Relaxed structures from a DFT study of the gas-phase protolysis WOF4 + HCl → WOClF3 + HF

They can include metastable forms and fragments. Learned potentials proposed many of the starting structures.

The products' complex (1 Cl, 4 F, 1 H, 1 O and 1 W atoms, singlet), relaxed in ωB97X-D3(BJ):
8
pbc="F F F"
W -0.674 -0.079 -0.09
F 1.743 0.532 -0.305
F -0.628 0.893 -1.664
F -0.007 -1.51 -1.059
F -0.611 1.542 0.807
O -2.274 -0.501 0.082
Cl 0.286 -1.034 1.785
H 2.165 0.156 0.444
